Relaxed point defects in Ca2FeRuB2 (P-4m2)

Each is one defect in a periodic cell, named by the atoms that it adds and removes. Nearby atoms may have rearranged, and its site needn't be the most stable one. Unless it was free, the lattice is the bulk crystal's, which may come from another functional.

One Ca vacancy (B16Ca15Fe8Ru8, net moment 16.9 μB), relaxed in r2SCAN+rVV10:
47
Lattice="-7.4301 -7.4301 0 0 7.4301 8.1597 -14.8603 14.8603 16.3195" pbc="T T T"
Ca -9.28 0.004 5.696
Ca -5.581 0.004 5.696
Ca -5.581 3.711 5.696
Ca -1.874 3.728 5.733
B -7.43 1.858 7.19
B -7.43 5.584 7.229
B -3.715 5.573 7.229
B -11.123 1.858 7.256
Fe -7.43 0.006 8.132
Fe -7.43 3.71 8.132
Ru -5.572 5.585 8.148
Ru -1.858 5.56 8.148
Fe -11.144 -0.001 8.157
Ru -12.994 1.858 8.166
Ru -9.26 1.858 8.154
Ru -5.6 1.858 8.154
Fe -3.717 3.716 8.157
Fe -7.43 7.431 8.176
B -9.298 3.726 9.008
B -5.563 3.726 9.008
B -1.868 7.419 9.008
B -5.564 7.432 9.078
Ca -7.43 5.392 10.595
Ca -11.145 5.573 10.601
Ca -7.43 9.288 10.612
Ca -3.567 9.288 10.594
Ca -16.735 7.417 13.893
Ca -12.986 7.417 13.893
Ca -9.28 11.141 13.856
Ca -12.986 11.158 13.893
B -18.598 9.288 15.415
B -14.86 9.288 15.425
B -14.86 12.992 15.389
B -11.145 13.003 15.389
Fe -18.577 7.429 16.317
Ru -16.727 9.288 16.326
Fe -14.86 11.145 16.336
Fe -11.144 11.147 16.317
Ru -13.002 12.99 16.308
Ru -9.288 13.015 16.308
B -16.726 11.144 17.237
B -12.994 11.144 17.237
B -12.993 14.85 17.168
B -9.296 14.862 17.237
Ca -18.575 13.003 18.76
Ca -14.86 13.183 18.755
Ca -11.294 16.718 18.753

One Fe vacancy (B16Ca16Fe7Ru8, net moment 12.6 μB), relaxed in r2SCAN+rVV10:
47
Lattice="-7.4301 -7.4301 0 0 7.4301 8.1597 -14.8603 14.8603 16.3195" pbc="T T T"
Ru -5.587 -5.587 0
Fe -3.715 -3.715 0
Ru -1.843 -1.843 0
Ca -5.577 3.717 5.709
Ca -1.853 3.713 5.709
Ca -9.224 0 5.795
Ca -5.636 0 5.795
B -11.138 1.829 7.229
B -7.43 1.974 7.244
B -3.708 5.601 7.229
B -7.43 5.57 7.252
Fe -11.158 0 8.134
Ru -9.273 1.843 8.16
Ru -12.999 1.862 8.16
Fe -11.145 3.715 8.16
Fe -7.43 3.728 8.186
Ru -9.292 5.569 8.16
Ru -5.569 5.569 8.16
Fe -7.43 7.43 8.16
B -9.259 3.708 9.09
B -5.601 3.708 9.09
B -5.57 7.43 9.068
B -1.974 7.43 9.075
Ca -11.144 5.577 10.61
Ca -7.43 5.564 10.608
Ca -7.43 9.296 10.608
Ca -3.717 9.283 10.61
Ca -16.727 7.43 13.871
Ca -12.994 7.43 13.871
Ca -13.007 11.144 13.869
Ca -9.283 11.147 13.869
B -18.583 9.259 15.389
B -14.86 9.29 15.411
B -14.86 12.887 15.404
B -11.152 13.031 15.389
Fe -18.563 7.43 16.293
Ru -16.722 9.292 16.319
Fe -14.86 11.133 16.346
Ru -13.017 13.017 16.319
B -12.887 14.86 17.235
B -9.29 14.86 17.228
B -16.689 11.152 17.25
B -13.031 11.152 17.25
Ca -14.86 13.066 18.684
Ca -14.86 16.654 18.684
Ca -18.577 13.007 18.77
Ca -11.144 16.713 18.77
